Relaxed surfaces of AlVN2 (P63/mmc)

Miller indices refer to the conventional cell with roughly a = 2.8 Å, c = 9.9 Å. A slab's termination, or an adsorbate's site, needn't be the most stable one. Unless it was free, the lattice is the bulk crystal's, which may come from another functional.

A (10-10) slab (10 Al, 20 N and 10 V atoms), relaxed in r2SCAN:
40
Lattice="2.7975 0 0 0 9.7896 0 0 0 27.4811" pbc="T T F"
V 1.399 7.342 7.509
N 0 6.023 8.082
N 0 8.661 8.082
Al 1.399 4.935 8.944
Al 1.399 9.75 8.944
N 0 1.115 9.667
N 0 3.78 9.667
V 0 7.342 9.751
V 1.399 2.447 10.424
N 1.399 6.059 10.554
N 1.399 8.625 10.554
Al 0 0.014 11.314
Al 0 4.88 11.314
N 1.399 1.159 12.103
N 1.399 3.736 12.103
V 1.399 7.342 12.159
V 0 2.447 12.901
N 0 6.042 12.953
N 0 8.642 12.953
Al 1.399 0 13.741
Al 1.399 4.895 13.741
N 0 1.148 14.528
N 0 3.747 14.528
V 0 7.342 14.58
V 1.399 2.447 15.322
N 1.399 6.054 15.378
N 1.399 8.631 15.378
Al 0 4.909 16.167
Al 0 9.775 16.167
N 1.399 1.164 16.927
N 1.399 3.73 16.927
V 1.399 7.342 17.057
V 0 2.447 17.73
N 0 6.009 17.814
N 0 8.675 17.814
Al 1.399 0.04 18.538
Al 1.399 4.855 18.538
N 0 1.128 19.399
N 0 3.767 19.399
V 1.399 2.447 19.972

A (20-21) slab (18 Al, 36 N and 18 V atoms), relaxed in r2SCAN with the first 31 atoms held:
72
Lattice="2.7975 0 0 1.3988 19.7284 0 0 0 27.0234" pbc="T T F"
Al 2.798 13.978 11.228
V 2.798 1.635 11.328
N 1.399 10.161 11.569
N 2.798 5.204 11.77
Al 2.798 18.836 11.829
N 1.399 12.739 11.888
N 2.798 7.782 12.089
V 1.399 16.308 12.33
Al 1.399 3.965 12.43
V 2.798 11.351 12.53
N 2.798 0.148 12.772
Al 1.399 8.823 13.031
N 2.798 14.92 12.972
N 2.798 2.726 13.091
N 2.798 17.498 13.291
V 2.798 6.295 13.532
Al 1.399 13.681 13.632
V 1.399 1.338 13.733
N 2.798 9.864 13.974
N 1.399 4.907 14.174
Al 1.399 18.538 14.233
N 2.798 12.442 14.293
N 1.399 7.485 14.493
V 2.798 16.01 14.734
Al 2.798 3.668 14.835
V 1.399 11.053 14.935
N 2.798 19.579 15.176
Al 2.798 8.525 15.436
N 1.399 14.622 15.376
N 1.399 2.429 15.495
N 1.399 17.2 15.695
N 2.798 8.137 7.514
V 1.399 16.878 7.749
N 2.798 15.493 8.148
Al 1.399 9.219 8.232
N 2.798 18.122 8.479
V 2.798 6.933 8.821
Al 1.399 14.292 8.873
N 2.798 10.385 9.128
N 1.399 5.472 9.292
N 2.798 13.057 9.459
Al 1.399 19.1 9.481
N 1.399 8.02 9.798
Al 2.798 4.314 10.03
V 1.399 11.624 10.038
V 2.798 16.599 9.957
N 1.399 0.409 10.368
Al 2.798 9.128 10.636
N 1.399 15.227 10.594
N 1.399 3.045 10.689
N 1.399 17.769 10.914
V 1.399 6.568 11.178
V 1.399 5.996 16.004
Al 2.798 13.392 16.046
V 2.798 1.034 16.115
N 1.399 9.6 16.356
N 2.798 4.587 16.603
N 1.399 12.157 16.673
Al 2.798 18.17 16.755
N 2.798 7.231 16.93
V 1.399 15.681 17.045
Al 1.399 3.356 17.196
V 2.798 10.78 17.313
N 1.399 19.29 17.605
Al 1.399 8.285 17.798
N 2.798 14.349 17.825
N 2.798 2.168 17.932
V 1.399 0.789 18.325
Al 1.399 13.103 18.399
N 2.798 9.266 18.797
N 2.798 11.893 19.12
V 1.399 10.511 19.525

A (10-11) slab (10 Al, 20 N and 10 V atoms), relaxed in r2SCAN with the first 16 atoms held:
40
Lattice="2.7975 0 0 1.3988 10.0849 0 0 0 27.1826" pbc="T T F"
N 2.798 4.314 11.359
N 1.399 9.26 11.751
Al 1.399 3.005 11.867
N 2.798 6.836 11.984
N 2.798 1.697 12.375
V 1.399 0.242 12.847
Al 1.399 7.757 13.043
V 2.798 5.187 13.239
N 1.399 3.732 13.711
N 2.798 8.678 14.103
Al 2.798 2.423 14.219
N 1.399 6.254 14.335
N 1.399 1.115 14.727
V 1.399 9.745 15.199
Al 2.798 7.175 15.395
V 1.399 4.605 15.591
N 2.798 7.742 7.489
Al 1.399 8.736 8.328
V 2.798 6.392 8.637
N 1.399 4.894 8.929
N 2.798 9.779 9.354
Al 2.798 3.651 9.517
N 1.399 7.349 9.736
N 1.399 2.307 9.992
V 2.798 0.832 10.398
Al 2.798 8.355 10.706
V 1.399 5.742 10.933
N 2.798 3.142 16.069
N 1.399 8.095 16.456
Al 1.399 1.839 16.579
N 2.798 5.659 16.696
N 2.798 0.528 17.057
V 2.798 9.158 17.525
V 2.798 3.991 17.849
Al 1.399 6.497 17.856
N 1.399 2.573 18.46
N 2.798 7.522 18.834
Al 2.798 1.27 18.876
N 2.798 10.071 19.457
V 1.399 8.659 19.684

A (10-13) slab (24 Al, 48 N and 24 V atoms), relaxed in r2SCAN:
96
Lattice="5.595 0 0 1.3988 12.1927 0 0 0 26.2312" pbc="T T F"
Al 5.591 0.033 7.48
N 4.188 9.941 7.9
N 1.387 10.353 7.903
N 2.801 3.974 8.137
V 1.351 2.455 8.228
V 4.242 2.458 8.229
N 5.593 4.001 8.177
N 2.786 6.834 8.227
N 5.621 6.806 8.205
Al 1.411 5.427 8.265
Al 4.193 5.438 8.275
V 1.36 8.327 8.482
V 4.249 8.328 8.513
N 1.399 0.512 8.646
N 4.19 0.517 8.645
Al 2.842 10.732 9.053
Al 5.535 10.754 9.055
N 2.783 8.828 9.868
N 5.607 8.828 9.884
V 2.795 0.997 9.995
V 5.593 1.008 10.058
N 1.395 2.55 10.163
N 4.2 2.551 10.165
Al 2.799 3.959 10.191
Al 5.596 3.975 10.206
N 1.407 5.338 10.235
N 4.193 5.341 10.238
V 5.601 6.845 10.381
V 2.799 6.853 10.375
N 4.194 11.175 10.501
N 1.396 11.215 10.559
Al 1.401 9.347 11.161
Al 4.19 9.326 11.169
N 1.402 7.415 11.792
N 4.197 7.415 11.793
V 2.796 11.752 11.96
V 5.594 11.751 11.96
N 2.798 1.082 12.091
N 5.593 1.086 12.114
Al 1.401 2.486 12.153
Al 4.194 2.489 12.16
N 2.799 3.887 12.18
N 5.595 3.888 12.183
V 1.402 5.409 12.315
V 4.196 5.411 12.315
N 2.797 9.753 12.501
N 5.593 9.754 12.5
Al 2.795 7.859 13.117
Al 5.598 7.861 13.114
N 2.799 5.966 13.732
N 5.595 5.967 13.73
V 1.396 10.311 13.916
V 4.197 10.309 13.917
N 2.797 11.832 14.048
Al 2.799 1.039 14.071
Al 5.593 1.042 14.078
N 1.401 2.441 14.117
N 4.196 2.446 14.14
N 5.594 11.834 14.052
V 2.798 3.969 14.271
V 5.597 3.969 14.271
N 1.396 8.305 14.439
N 4.196 8.305 14.438
Al 1.396 6.373 15.071
Al 4.202 6.394 15.062
N 1.402 4.505 15.672
N 4.198 4.545 15.73
V 2.791 8.875 15.85
V 5.594 8.867 15.856
N 1.39 10.382 15.996
N 4.199 10.379 15.993
Al 2.796 11.745 16.026
Al 5.594 11.762 16.04
N 2.794 0.977 16.067
N 5.599 0.978 16.068
V 1.4 2.52 16.174
V 4.199 2.531 16.236
N 2.785 6.893 16.347
N 5.61 6.892 16.363
Al 2.858 4.967 17.176
Al 5.551 4.988 17.178
N 2.804 3.01 17.586
N 5.594 3.015 17.586
V 1.438 7.393 17.75
V 4.144 7.392 17.719
V 2.752 1.069 18.002
V 5.643 1.072 18.003
N 2.772 8.914 18.026
N 5.607 8.886 18.004
Al 1.386 10.293 17.967
Al 4.2 10.282 17.956
N 2.799 11.72 18.054
N 5.592 11.746 18.094
N 1.41 5.367 18.329
N 4.204 5.78 18.331
Al 1.402 3.495 18.752
